Relaxed structures from a DFT study of interstitial H at the Ga core of the 30° Shockley partial in GaAs (F-43m)

They can include metastable forms and reference structures, such as a clean host or a free molecule. Learned potentials proposed many of the starting structures, and made any amorphous part.

The defect in the perfect supercell (As288Ga288H, charge -3), relaxed in r2SCAN:
577
Lattice="20.8284 -19.6372 0 20.8284 19.6372 0 0 0 16.0337" pbc="T T T"
As 20.826 -17.181 -0.002
Ga 23.137 -16.365 -0.001
As 16.193 -13.929 0
As 23.14 -13.91 -0.001
Ga 18.499 -13.1 0
Ga 25.452 -13.092 0
As 11.572 -10.639 0
As 18.51 -10.642 0
As 25.453 -10.639 -0.001
Ga 13.884 -9.82 0.001
Ga 20.822 -9.82 0.001
Ga 27.766 -9.82 0
As 13.885 -7.364 0
As 20.826 -7.365 0
As 27.763 -7.37 0
Ga 9.257 -6.545 0.001
Ga 16.198 -6.545 0.002
Ga 23.139 -6.546 0.001
Ga 30.073 -6.545 0
As 9.258 -4.09 -0.001
As 16.199 -4.091 0
As 23.14 -4.092 0
As 30.085 -4.103 0
Ga 4.627 -3.271 0
Ga 11.571 -3.271 0.001
Ga 18.512 -3.272 0.002
Ga 25.454 -3.272 0.001
Ga 32.409 -3.245 -0.001
H 34.71 -2.354 0
As 11.572 -0.816 -0.001
As 18.513 -0.817 0
As 25.454 -0.818 0
As 32.281 -0.801 -0.001
As 39.339 -0.815 -0.001
Ga 34.714 -0.701 -0.001
Ga 6.943 0.003 0
Ga 13.885 0.003 0.001
Ga 20.826 0.001 0.001
Ga 27.77 0.001 0.001
Ga 41.648 0 -0.001
As 34.714 2.228 0
As 13.886 2.457 -0.001
As 20.829 2.455 0
As 27.773 2.455 0
Ga 36.927 3.242 0
Ga 9.256 3.277 0
Ga 16.2 3.277 0.001
Ga 23.144 3.274 0.002
Ga 30.092 3.267 0.001
As 9.258 5.731 -0.002
As 16.201 5.73 -0.001
As 23.145 5.728 -0.001
As 30.09 5.726 0
Ga 18.515 6.548 0
Ga 25.459 6.546 0.001
Ga 32.409 6.541 0.002
Ga 11.572 6.553 0
As 11.573 9.006 -0.002
As 25.459 9 -0.001
Ga 13.886 9.835 0
Ga 20.828 9.822 0
Ga 27.773 9.82 0.001
As 13.887 12.287 -0.001
As 27.772 12.274 -0.001
Ga 16.206 13.105 -0.001
Ga 23.141 13.094 0
Ga 18.515 16.364 -0.001
Ga 33.606 3.243 1.919
Ga 19.661 -16.36 2.001
As 19.671 -13.906 2.003
As 26.613 -13.908 2.003
Ga 15.036 -13.097 1.997
Ga 21.982 -13.089 2.004
As 15.041 -10.639 2.004
As 21.984 -10.635 2.003
As 28.928 -10.635 2.003
Ga 10.416 -9.819 2.005
Ga 17.353 -9.82 2.004
Ga 24.296 -9.817 2.005
Ga 31.241 -9.812 2.004
As 10.415 -7.364 2.004
As 17.355 -7.365 2.004
As 24.297 -7.363 2.004
As 31.241 -7.362 2.001
Ga 12.728 -6.545 2.005
Ga 19.668 -6.545 2.006
Ga 26.611 -6.543 2.005
Ga 33.554 -6.532 2.009
As 5.787 -4.09 2.002
As 12.728 -4.09 2.003
As 19.669 -4.091 2.004
As 26.61 -4.09 2.006
As 33.553 -4.087 2.012
Ga 8.1 -3.271 2.004
Ga 15.041 -3.271 2.005
Ga 21.983 -3.272 2.006
Ga 28.928 -3.275 1.996
Ga 35.87 -3.247 1.999
As 1.159 -0.816 2.001
As 8.102 -0.816 2.002
As 15.042 -0.817 2.003
As 21.983 -0.818 2.004
As 28.91 -0.818 2.014
Ga 3.47 0.002 2.003
Ga 10.414 0.003 2.004
Ga 17.356 0.002 2.005
Ga 24.297 0.001 2.006
Ga 31.213 0.028 2.021
Ga 38.214 0.027 2.021
As 3.471 2.456 2.002
As 10.415 2.458 2.003
As 17.357 2.456 2.003
As 24.301 2.455 2.004
As 31.257 2.475 2.008
As 38.18 2.474 1.988
Ga 5.783 3.275 2.004
Ga 12.728 3.278 2.004
Ga 19.672 3.274 2.005
Ga 26.617 3.272 2.006
As 12.729 5.731 2.003
As 19.673 5.728 2.003
As 26.617 5.727 2.004
As 33.559 5.709 1.999
Ga 8.098 6.549 2.004
Ga 21.987 6.547 2.005
Ga 28.933 6.545 2.003
Ga 15.043 6.552 2.004
As 15.043 9.005 2.001
As 21.987 9.001 2.002
As 28.93 9.001 2.003
Ga 17.358 9.823 2.004
Ga 24.301 9.82 2.004
As 17.358 12.273 2.004
As 24.301 12.274 2.002
Ga 19.669 13.096 2.004
Ga 26.614 13.093 2.004
As 19.675 15.55 2.005
Ga 21.985 16.367 2.005
As 35.932 -0.802 2.102
As 20.827 -17.182 4.004
Ga 23.138 -16.364 4.008
As 16.196 -13.912 4.005
As 23.142 -13.909 4.007
Ga 18.507 -13.093 4.008
Ga 25.454 -13.089 4.008
As 11.572 -10.641 4.007
As 18.512 -10.638 4.008
As 25.456 -10.635 4.007
Ga 13.884 -9.82 4.008
Ga 20.824 -9.819 4.009
Ga 27.77 -9.814 4.008
As 13.885 -7.364 4.008
As 20.826 -7.364 4.009
As 27.771 -7.361 4.007
Ga 9.257 -6.544 4.009
Ga 16.197 -6.546 4.01
Ga 23.139 -6.545 4.01
Ga 30.086 -6.539 4.006
As 9.258 -4.09 4.007
As 16.199 -4.091 4.008
As 23.139 -4.091 4.009
As 30.082 -4.086 4.007
As 37.032 -4.106 4.007
Ga 4.63 -3.271 4.008
Ga 11.571 -3.271 4.009
Ga 18.512 -3.272 4.01
Ga 25.453 -3.272 4.01
Ga 32.4 -3.271 4.008
As 4.631 -0.816 4.006
As 11.572 -0.816 4.007
As 18.513 -0.818 4.008
As 25.447 -0.818 4.013
As 32.402 -0.813 4.002
As 39.361 -0.819 4.016
Ga 0.01 -0.001 4.015
Ga 6.943 0.003 4.008
Ga 13.885 0.003 4.009
Ga 20.827 0.001 4.01
Ga 27.759 0 4.014
Ga 34.715 0.028 4.036
As 6.944 2.457 4.007
As 13.886 2.457 4.007
As 20.829 2.454 4.007
As 27.775 2.456 4.009
As 34.703 2.475 3.997
Ga 9.256 3.277 4.008
Ga 16.2 3.277 4.009
Ga 23.144 3.273 4.009
Ga 30.092 3.278 4.005
Ga 37.024 3.266 4.004
As 9.258 5.73 4.007
As 16.201 5.73 4.006
As 23.145 5.728 4.007
As 30.086 5.732 4.01
Ga 18.515 6.547 4.008
Ga 25.459 6.546 4.008
Ga 32.406 6.538 4
Ga 11.571 6.551 4.008
As 11.572 9.004 4.007
As 18.516 9 4.006
As 25.459 9.001 4.007
Ga 13.887 9.825 4.009
Ga 20.829 9.821 4.008
Ga 27.773 9.819 4.008
As 13.89 12.275 4.007
As 20.83 12.274 4.006
As 27.773 12.274 4.007
Ga 16.207 13.09 4.017
Ga 23.143 13.093 4.008
As 23.146 15.547 4.007
Ga 18.508 16.361 4.012
Ga 19.668 -16.367 6.011
As 19.669 -13.911 6.011
As 26.614 -13.907 6.011
Ga 15.042 -13.094 6.011
Ga 21.981 -13.092 6.013
As 15.041 -10.638 6.012
As 21.984 -10.637 6.012
As 28.929 -10.633 6.011
Ga 10.415 -9.819 6.011
Ga 17.354 -9.819 6.013
Ga 24.297 -9.817 6.013
Ga 31.243 -9.812 6.012
As 10.415 -7.364 6.011
As 17.355 -7.364 6.013
As 24.299 -7.363 6.012
As 31.244 -7.359 6.011
Ga 12.727 -6.545 6.013
Ga 19.668 -6.545 6.014
Ga 26.613 -6.542 6.013
Ga 33.56 -6.538 6.011
As 5.789 -4.09 6.011
As 12.728 -4.09 6.012
As 19.669 -4.091 6.013
As 26.612 -4.089 6.013
As 33.56 -4.085 6.012
Ga 8.101 -3.271 6.013
Ga 15.041 -3.271 6.014
Ga 21.982 -3.272 6.014
Ga 28.927 -3.269 6.013
Ga 35.88 -3.276 6.006
As 1.168 -0.818 6.015
As 8.103 -0.816 6.01
As 15.042 -0.817 6.012
As 21.981 -0.818 6.014
As 28.928 -0.815 6.012
As 35.873 -0.819 6.021
Ga 3.477 0.002 6.014
Ga 10.415 0.003 6.012
Ga 17.355 0.002 6.013
Ga 24.294 0.002 6.017
Ga 31.247 0.001 6.007
Ga 38.187 0 6.012
As 3.472 2.456 6.01
As 10.415 2.457 6.011
As 17.357 2.456 6.011
As 24.301 2.456 6.013
As 31.244 2.457 6.011
As 38.184 2.454 6.011
Ga 5.784 3.276 6.012
Ga 12.728 3.277 6.013
Ga 19.672 3.273 6.013
Ga 26.617 3.273 6.013
Ga 33.559 3.277 6.008
As 12.729 5.73 6.011
As 19.674 5.726 6.01
As 26.616 5.728 6.013
As 33.555 5.732 6.014
Ga 15.043 6.549 6.013
Ga 21.987 6.547 6.013
Ga 28.93 6.548 6.014
Ga 8.099 6.55 6.013
As 15.045 9.002 6.011
As 21.988 9 6.011
As 28.929 9.002 6.013
Ga 17.361 9.815 6.015
Ga 24.302 9.819 6.013
As 17.363 12.265 6.016
As 24.302 12.273 6.01
Ga 19.673 13.093 6.013
Ga 26.615 13.093 6.012
As 19.677 15.546 6.011
Ga 21.988 16.365 6.013
As 20.829 -17.183 8.015
Ga 23.141 -16.364 8.016
As 16.198 -13.911 8.016
As 23.142 -13.909 8.015
Ga 18.51 -13.094 8.017
Ga 25.455 -13.089 8.017
As 11.57 -10.634 8.017
As 18.512 -10.638 8.017
As 25.457 -10.635 8.016
Ga 13.885 -9.819 8.018
Ga 20.825 -9.819 8.018
Ga 27.771 -9.814 8.017
As 13.885 -7.364 8.017
As 20.827 -7.364 8.017
As 27.772 -7.36 8.016
Ga 9.258 -6.545 8.018
Ga 16.197 -6.545 8.018
Ga 23.14 -6.545 8.018
Ga 30.087 -6.539 8.017
As 9.259 -4.09 8.016
As 16.198 -4.09 8.017
As 23.14 -4.09 8.017
As 30.087 -4.086 8.016
As 37.031 -4.091 8.015
Ga 4.631 -3.271 8.016
Ga 11.571 -3.271 8.018
Ga 18.511 -3.272 8.018
Ga 25.454 -3.27 8.018
Ga 32.405 -3.267 8.017
As 4.637 -0.817 8.015
As 11.572 -0.817 8.016
As 18.511 -0.817 8.017
As 25.456 -0.816 8.017
As 32.4 -0.814 8.016
As 39.346 -0.819 8.015
Ga 0.001 0 8.016
Ga 6.947 0.003 8.017
Ga 13.885 0.003 8.018
Ga 20.823 0.001 8.018
Ga 27.773 0.002 8.018
Ga 34.718 -0.002 8.017
As 6.944 2.457 8.015
As 13.886 2.456 8.016
As 20.829 2.455 8.017
As 27.773 2.456 8.017
As 34.711 2.455 8.016
Ga 9.257 3.277 8.017
Ga 16.2 3.275 8.017
Ga 23.143 3.274 8.018
Ga 30.089 3.272 8.018
Ga 37.025 3.269 8.017
As 9.258 5.731 8.015
As 16.201 5.728 8.015
As 23.144 5.728 8.016
As 30.086 5.728 8.017
Ga 18.517 6.543 8.017
Ga 25.459 6.546 8.018
Ga 32.4 6.549 8.018
Ga 11.571 6.551 8.017
As 11.573 9.005 8.015
As 18.52 8.993 8.015
As 25.459 9.001 8.016
Ga 13.887 9.825 8.017
Ga 20.831 9.819 8.017
Ga 27.772 9.821 8.018
As 13.888 12.277 8.015
As 20.833 12.272 8.015
As 27.772 12.275 8.016
Ga 16.204 13.094 8.016
Ga 23.145 13.092 8.017
As 23.149 15.545 8.015
Ga 18.516 16.364 8.016
Ga 19.668 -16.367 10.022
As 19.669 -13.911 10.021
As 26.614 -13.907 10.02
Ga 15.042 -13.094 10.025
Ga 21.981 -13.092 10.022
As 15.042 -10.638 10.021
As 21.984 -10.637 10.02
As 28.929 -10.633 10.02
Ga 10.416 -9.819 10.025
Ga 17.354 -9.819 10.023
Ga 24.297 -9.817 10.022
Ga 31.243 -9.812 10.021
As 10.415 -7.364 10.022
As 17.355 -7.364 10.021
As 24.299 -7.363 10.021
As 31.245 -7.359 10.021
Ga 12.727 -6.545 10.023
Ga 19.668 -6.545 10.022
Ga 26.613 -6.542 10.022
Ga 33.56 -6.538 10.023
As 5.789 -4.09 10.02
As 12.728 -4.09 10.021
As 19.669 -4.091 10.021
As 26.613 -4.089 10.02
As 33.561 -4.085 10.019
Ga 8.101 -3.271 10.021
Ga 15.041 -3.271 10.023
Ga 21.982 -3.272 10.022
Ga 28.928 -3.269 10.022
Ga 35.88 -3.276 10.026
As 1.168 -0.818 10.014
As 8.103 -0.816 10.02
As 15.042 -0.817 10.021
As 21.981 -0.818 10.02
As 28.929 -0.815 10.021
As 35.873 -0.82 10.01
Ga 3.477 0.002 10.018
Ga 10.415 0.003 10.022
Ga 17.355 0.002 10.023
Ga 24.294 0.001 10.02
Ga 31.248 0.001 10.028
Ga 38.187 0 10.021
As 3.472 2.456 10.02
As 10.415 2.457 10.02
As 17.357 2.456 10.021
As 24.301 2.456 10.021
As 31.244 2.457 10.022
As 38.184 2.454 10.021
Ga 5.785 3.276 10.021
Ga 12.728 3.277 10.021
Ga 19.672 3.273 10.023
Ga 26.617 3.273 10.024
Ga 33.56 3.277 10.027
As 12.729 5.73 10.019
As 19.673 5.726 10.021
As 26.616 5.728 10.021
As 33.555 5.731 10.02
Ga 15.043 6.549 10.021
Ga 21.987 6.547 10.023
Ga 28.93 6.548 10.022
Ga 8.099 6.551 10.021
As 15.045 9.001 10.019
As 21.988 9 10.021
As 28.929 9.002 10.021
Ga 17.361 9.815 10.018
Ga 24.302 9.819 10.022
As 17.364 12.265 10.014
As 24.302 12.273 10.02
Ga 19.674 13.092 10.019
Ga 26.615 13.093 10.022
As 19.677 15.546 10.018
Ga 21.989 16.365 10.019
As 20.827 -17.182 12.026
Ga 23.138 -16.364 12.025
As 16.197 -13.913 12.028
As 23.142 -13.909 12.024
Ga 18.507 -13.094 12.027
Ga 25.454 -13.089 12.025
As 11.572 -10.641 12.027
As 18.512 -10.638 12.025
As 25.457 -10.635 12.024
Ga 13.884 -9.82 12.028
Ga 20.824 -9.819 12.026
Ga 27.77 -9.814 12.026
As 13.885 -7.365 12.025
As 20.826 -7.364 12.025
As 27.772 -7.361 12.025
Ga 9.257 -6.544 12.027
Ga 16.198 -6.546 12.027
Ga 23.139 -6.545 12.026
Ga 30.087 -6.539 12.028
As 9.258 -4.09 12.025
As 16.198 -4.091 12.025
As 23.14 -4.091 12.025
As 30.082 -4.086 12.025
As 37.033 -4.107 12.022
Ga 4.63 -3.271 12.025
Ga 11.571 -3.271 12.027
Ga 18.512 -3.272 12.027
Ga 25.454 -3.272 12.026
Ga 32.4 -3.272 12.025
As 4.631 -0.816 12.024
As 11.572 -0.816 12.025
As 18.513 -0.817 12.025
As 25.447 -0.818 12.021
As 32.402 -0.813 12.03
As 39.362 -0.82 12.015
Ga 0.01 -0.001 12.017
Ga 6.943 0.003 12.025
Ga 13.884 0.003 12.027
Ga 20.827 0.001 12.027
Ga 27.76 0 12.022
Ga 34.715 0.027 11.998
As 6.944 2.457 12.024
As 13.886 2.457 12.024
As 20.829 2.455 12.025
As 27.775 2.456 12.025
As 34.704 2.474 12.036
Ga 9.256 3.276 12.025
Ga 16.199 3.277 12.026
Ga 23.144 3.273 12.027
Ga 30.093 3.278 12.031
Ga 37.024 3.265 12.03
As 9.258 5.73 12.024
As 16.201 5.73 12.025
As 23.145 5.728 12.025
As 30.086 5.732 12.024
Ga 18.515 6.547 12.026
Ga 25.459 6.546 12.027
Ga 32.406 6.537 12.036
Ga 11.571 6.551 12.025
As 11.572 9.003 12.024
As 18.516 9 12.024
As 25.459 9.001 12.025
Ga 13.887 9.824 12.024
Ga 20.829 9.821 12.026
Ga 27.773 9.819 12.027
As 13.89 12.274 12.023
As 20.83 12.274 12.024
As 27.772 12.274 12.025
Ga 16.208 13.089 12.015
Ga 23.143 13.093 12.025
As 23.147 15.547 12.023
Ga 18.509 16.361 12.02
As 35.933 -0.804 13.928
Ga 19.662 -16.36 14.031
As 19.671 -13.906 14.029
As 26.614 -13.908 14.028
Ga 15.037 -13.097 14.039
Ga 21.982 -13.09 14.03
As 15.041 -10.64 14.03
As 21.984 -10.636 14.029
As 28.928 -10.635 14.028
Ga 10.416 -9.819 14.032
Ga 17.353 -9.82 14.032
Ga 24.297 -9.817 14.03
Ga 31.242 -9.813 14.029
As 10.415 -7.364 14.029
As 17.355 -7.365 14.03
As 24.297 -7.363 14.029
As 31.241 -7.362 14.03
Ga 12.727 -6.545 14.031
Ga 19.668 -6.545 14.031
Ga 26.611 -6.543 14.031
Ga 33.554 -6.532 14.024
As 5.787 -4.09 14.028
As 12.728 -4.09 14.029
As 19.669 -4.091 14.029
As 26.611 -4.09 14.028
As 33.554 -4.087 14.019
Ga 8.1 -3.271 14.03
Ga 15.041 -3.271 14.031
Ga 21.983 -3.272 14.031
Ga 28.928 -3.275 14.039
Ga 35.871 -3.248 14.031
As 1.159 -0.816 14.028
As 8.101 -0.816 14.028
As 15.042 -0.817 14.029
As 21.983 -0.818 14.03
As 28.91 -0.818 14.02
Ga 3.47 0.002 14.03
Ga 10.414 0.004 14.03
Ga 17.356 0.002 14.031
Ga 24.297 0.001 14.031
Ga 31.212 0.028 14.015
Ga 38.215 0.026 14.012
As 3.471 2.456 14.028
As 10.415 2.458 14.028
As 17.357 2.456 14.029
As 24.301 2.455 14.029
As 31.258 2.475 14.026
As 38.181 2.473 14.043
Ga 5.783 3.275 14.029
Ga 12.728 3.278 14.03
Ga 19.672 3.274 14.031
Ga 26.617 3.272 14.031
As 12.729 5.731 14.028
As 19.673 5.728 14.029
As 26.617 5.727 14.03
As 33.559 5.709 14.035
Ga 8.098 6.549 14.029
Ga 21.987 6.547 14.031
Ga 28.933 6.545 14.034
Ga 15.042 6.553 14.03
As 15.043 9.005 14.029
As 21.987 9.001 14.029
As 28.93 9.001 14.03
Ga 17.358 9.823 14.029
Ga 24.301 9.82 14.031
As 17.358 12.273 14.026
As 24.301 12.274 14.028
Ga 19.669 13.096 14.029
Ga 26.614 13.093 14.03
As 19.675 15.55 14.025
Ga 21.985 16.367 14.027
Ga 33.607 3.243 14.117
As 37.039 -4.087 16.032
As 4.631 -0.817 16.032
As 6.943 2.457 16.032
As 18.516 9.001 16.032
As 20.828 12.275 16.032
As 23.143 15.548 16.031
